Relaxed structures from a DFT study of interstitial N at the (011) twin boundary in MnP-type NiSi

They can include metastable forms and reference structures, such as a clean host or a free molecule. Learned potentials proposed many of the starting structures, and made any amorphous part.

A slab (NNi80Si80), relaxed in r2SCAN with the first 24 atoms held:
161
Lattice="5.111 6.4961 0 -5.111 6.4961 0 0 0 40.47" pbc="T T F"
Si -0.293 2.347 19.711
Si 0.298 5.595 19.711
Si -0.293 8.843 19.711
Si 0.298 12.091 19.711
Si -2.95 4.055 20.719
Si 2.161 4.055 20.719
Si -2.156 7.303 20.719
Si 2.955 7.303 20.719
Ni 1.278 2.13 21.662
Ni -1.276 2.772 21.68
Ni -1.273 5.379 21.662
Ni 3.838 5.378 21.662
Ni -3.829 6.02 21.68
Ni 1.282 6.02 21.68
Ni 1.278 8.627 21.662
Ni -1.276 9.268 21.68
Si -0.399 0.802 22.62
Si 0.404 4.05 22.62
Si -0.399 7.298 22.62
Si 0.404 10.546 22.62
Si -2.842 5.568 23.636
Si 2.269 5.568 23.636
Si -2.263 8.816 23.636
Si 2.848 8.816 23.636
N 1.493 8.979 5.94
Si -1.929 2.491 6.125
Si 2.204 5.74 6.513
Si -2.909 5.779 6.595
Si -2.136 9.016 6.572
Ni 3.865 7.061 7.235
Ni 1.277 10.344 7.202
Ni 1.284 3.808 7.299
Ni -1.253 7.071 7.306
Ni -1.298 4.425 7.427
Ni 1.339 7.692 7.37
Ni -3.759 7.691 7.541
Ni -1.343 10.928 7.558
Si -0.382 2.494 8.192
Si 0.379 5.767 8.202
Si 0.345 12.237 8.222
Si -0.328 9 8.262
Si -2.886 4.238 9.206
Si 2.849 7.45 9.196
Si 2.218 4.236 9.283
Si -2.219 7.492 9.28
Ni 1.22 2.298 10.035
Ni 3.882 5.546 10.044
Ni -1.226 5.556 10.002
Ni 1.242 8.791 10.03
Ni -1.326 2.864 10.306
Ni -3.804 6.131 10.344
Ni 1.313 6.106 10.386
Ni -1.306 9.374 10.372
Si -0.377 0.94 11.12
Si 0.328 4.172 11.126
Si -0.347 7.432 11.134
Si 0.38 10.681 11.127
Si -2.194 5.817 12.08
Si 2.923 5.82 12.108
Si -2.912 9.07 12.095
Si 2.202 9.057 12.093
Ni -1.245 3.868 12.886
Ni -3.871 7.124 12.87
Ni 1.239 7.116 12.896
Ni -1.231 10.369 12.883
Ni 1.31 4.461 13.201
Ni -1.313 7.706 13.211
Ni 3.796 7.706 13.219
Ni 1.324 10.956 13.214
Si 0.364 2.514 13.995
Si -0.369 5.758 13.999
Si 0.372 9.008 13.999
Si -0.356 12.257 14
Si -2.195 4.119 14.967
Si 2.914 4.122 14.957
Si -2.913 7.367 14.955
Si 2.198 7.371 14.97
Ni -1.234 2.174 15.742
Ni -3.87 5.423 15.739
Ni 1.239 5.424 15.733
Ni -1.237 8.673 15.732
Ni 1.317 2.754 16.081
Ni -1.314 6.004 16.086
Ni 3.8 6.003 16.086
Ni 1.317 9.253 16.089
Si 0.37 0.807 16.876
Si -0.361 4.057 16.877
Si 0.366 7.305 16.877
Si -0.365 10.552 16.876
Si -2.903 5.649 17.826
Si 2.206 5.649 17.823
Si -2.203 8.896 17.822
Si 2.909 8.898 17.827
Ni 1.243 3.717 18.602
Ni -1.238 6.966 18.602
Ni 3.873 6.966 18.6
Ni 1.242 10.213 18.601
Ni -1.334 4.271 18.978
Ni -3.772 7.519 18.978
Ni 1.338 7.518 18.979
Ni -1.334 10.767 18.977
Ni -1.215 4.238 24.355
Ni -3.89 7.486 24.355
Ni 1.221 7.486 24.355
Ni -1.215 10.734 24.355
Ni 1.318 3.692 24.743
Ni -1.312 6.94 24.743
Ni 3.799 6.94 24.743
Ni 1.318 10.188 24.743
Si -0.34 2.37 25.515
Si 0.346 5.619 25.516
Si -0.339 8.867 25.515
Si 0.346 12.115 25.515
Si -2.186 4.018 26.464
Si 2.925 4.018 26.464
Si -2.919 7.266 26.464
Si 2.192 7.266 26.464
Ni 1.244 2.715 27.267
Ni -1.238 5.963 27.267
Ni 3.873 5.963 27.267
Ni 1.244 9.211 27.267
Ni -1.315 2.132 27.596
Ni -3.79 5.38 27.596
Ni 1.321 5.38 27.596
Ni -1.315 8.628 27.596
Si 0.357 0.826 28.376
Si -0.351 4.075 28.376
Si 0.357 7.322 28.376
Si -0.351 10.571 28.376
Si -2.192 5.675 29.345
Si 2.919 5.675 29.345
Si -2.913 8.923 29.345
Si 2.198 8.923 29.345
Ni 1.252 4.366 30.131
Ni -1.246 7.614 30.131
Ni 3.865 7.614 30.131
Ni 1.252 10.862 30.13
Ni -1.32 3.785 30.438
Ni -3.785 7.033 30.439
Ni 1.326 7.033 30.439
Ni -1.32 10.281 30.439
Si 0.34 2.473 31.21
Si -0.333 5.721 31.21
Si 0.34 8.969 31.21
Si -0.333 12.217 31.21
Si -2.898 3.955 32.261
Si 2.213 3.955 32.262
Si -2.207 7.203 32.261
Si 2.904 7.203 32.261
Ni -1.206 2.643 32.953
Ni -3.9 5.891 32.953
Ni 1.212 5.891 32.953
Ni -1.206 9.139 32.952
Ni 1.279 2.008 33.189
Ni -1.272 5.256 33.189
Ni 3.839 5.256 33.189
Ni 1.279 8.505 33.189
Si -0.4 0.707 33.965
Si 0.406 3.954 33.965
Si -0.4 7.203 33.964
Si 0.406 10.45 33.965

A slab (NNi80Si80), relaxed in r2SCAN with the first 24 atoms held:
161
Lattice="5.111 6.4961 0 -5.111 6.4961 0 0 0 40.47" pbc="T T F"
Si -0.293 2.347 19.711
Si 0.298 5.595 19.711
Si -0.293 8.843 19.711
Si 0.298 12.091 19.711
Si -2.95 4.055 20.719
Si 2.161 4.055 20.719
Si -2.156 7.303 20.719
Si 2.955 7.303 20.719
Ni 1.278 2.13 21.662
Ni -1.276 2.772 21.68
Ni -1.273 5.379 21.662
Ni 3.838 5.378 21.662
Ni -3.829 6.02 21.68
Ni 1.282 6.02 21.68
Ni 1.278 8.627 21.662
Ni -1.276 9.268 21.68
Si -0.399 0.802 22.62
Si 0.404 4.05 22.62
Si -0.399 7.298 22.62
Si 0.404 10.546 22.62
Si -2.842 5.568 23.636
Si 2.269 5.568 23.636
Si -2.263 8.816 23.636
Si 2.848 8.816 23.636
Si -2.956 5.71 6.5
Si 2.155 5.71 6.5
Si -2.151 8.959 6.502
Si 2.961 8.959 6.501
Ni 1.283 3.763 7.285
Ni -1.279 7.012 7.284
Ni 3.833 7.011 7.284
Ni 1.283 10.26 7.284
Ni -1.343 4.4 7.512
Ni -3.763 7.648 7.512
Ni 1.348 7.648 7.512
Ni -1.343 10.897 7.513
Si -0.347 2.463 8.209
Si 0.352 5.711 8.21
Si -0.347 8.959 8.21
Si 0.352 12.207 8.21
Si -2.885 4.225 9.26
Si 2.225 4.225 9.26
Si -2.221 7.473 9.259
Si 2.89 7.473 9.259
Ni 1.233 2.291 10.025
Ni -1.228 5.539 10.026
Ni 3.883 5.539 10.026
Ni 1.233 8.787 10.025
Ni -1.305 2.866 10.343
Ni -3.801 6.114 10.343
Ni 1.31 6.114 10.343
Ni -1.305 9.362 10.343
Si -0.355 0.929 11.128
Si 0.36 4.177 11.128
Si -0.355 7.425 11.128
Si 0.36 10.673 11.128
Si -2.197 5.817 12.092
Si 2.914 5.817 12.092
Si -2.909 9.065 12.091
Si 2.202 9.065 12.091
Ni -1.236 3.874 12.88
Ni -3.87 7.122 12.88
Ni 1.241 7.122 12.88
Ni -1.236 10.37 12.88
Ni 1.319 4.458 13.207
Ni -1.314 7.706 13.207
Ni 3.797 7.706 13.208
Ni 1.319 10.954 13.207
Si 0.365 2.514 13.997
Si -0.36 5.761 13.997
Si 0.365 9.01 13.997
Si -0.36 12.258 13.997
Si -2.194 4.12 14.961
Si 2.917 4.12 14.961
Si -2.912 7.368 14.961
Si 2.199 7.368 14.961
Ni -1.236 2.174 15.737
Ni -3.87 5.422 15.737
Ni 1.241 5.423 15.737
Ni -1.236 8.671 15.736
Ni 1.317 2.754 16.084
Ni -1.312 6.003 16.084
Ni 3.799 6.003 16.084
Ni 1.317 9.251 16.085
Si 0.369 0.807 16.876
Si -0.364 4.055 16.875
Si 0.368 7.304 16.875
Si -0.364 10.551 16.876
Si -2.903 5.649 17.824
Si 2.207 5.649 17.824
Si -2.202 8.897 17.824
Si 2.908 8.898 17.825
Ni 1.242 3.717 18.6
Ni -1.237 6.965 18.6
Ni 3.874 6.966 18.6
Ni 1.242 10.214 18.601
Ni -1.334 4.271 18.977
Ni -3.772 7.519 18.978
Ni 1.339 7.519 18.977
Ni -1.334 10.767 18.977
Ni -1.215 4.238 24.351
Ni -3.891 7.485 24.356
Ni 1.222 7.487 24.358
Ni -1.215 10.738 24.363
Ni 1.321 3.693 24.743
Ni -1.312 6.939 24.74
Ni 1.316 10.187 24.74
Ni 3.799 6.941 24.75
Si -0.339 2.375 25.516
Si 0.347 5.618 25.513
Si -0.345 8.867 25.511
Si 0.347 12.115 25.525
Si -2.195 4.019 26.459
Si 2.933 4.027 26.472
Si -2.916 7.269 26.462
Si 2.186 7.262 26.468
Ni 1.253 2.721 27.264
Ni -1.238 5.969 27.253
Ni 3.874 5.969 27.285
Ni 1.234 9.204 27.251
Ni -1.317 2.136 27.592
Ni -3.79 5.384 27.608
Ni 1.322 5.385 27.597
Ni -1.313 8.635 27.598
Si 0.373 0.839 28.37
Si -0.355 4.085 28.352
Si 0.335 7.318 28.401
Si -0.344 10.57 28.399
Si -2.173 5.699 29.344
Si 2.183 8.935 29.324
Si 2.902 5.68 29.358
Si -2.901 8.938 29.35
Ni 1.232 4.375 30.125
Ni 3.864 7.619 30.087
Ni -1.252 7.625 30.196
Ni 1.264 10.9 30.151
Ni -1.327 3.781 30.39
Ni -3.77 7.049 30.438
Ni 1.299 7.038 30.458
Ni -1.329 10.306 30.469
Si 0.323 2.475 31.194
Si 0.372 9.015 31.156
Si -0.306 12.255 31.23
Si -0.369 5.692 31.268
Si 2.926 7.23 32.217
Si -2.864 4.028 32.287
Si 2.165 4.003 32.258
Si -2.23 7.19 32.331
Ni -1.193 2.702 32.94
Ni -1.255 9.18 32.857
Ni 1.192 5.938 32.974
Ni -3.906 5.887 33.146
Ni 1.338 8.523 33.085
Ni 1.256 2.034 33.18
Ni 3.817 5.312 33.179
Ni -1.272 5.34 33.345
Si -0.459 0.783 33.965
Si 0.417 3.978 33.991
Si 0.295 10.448 33.955
Si -0.337 7.275 34.078
N -0.026 8.884 34.618
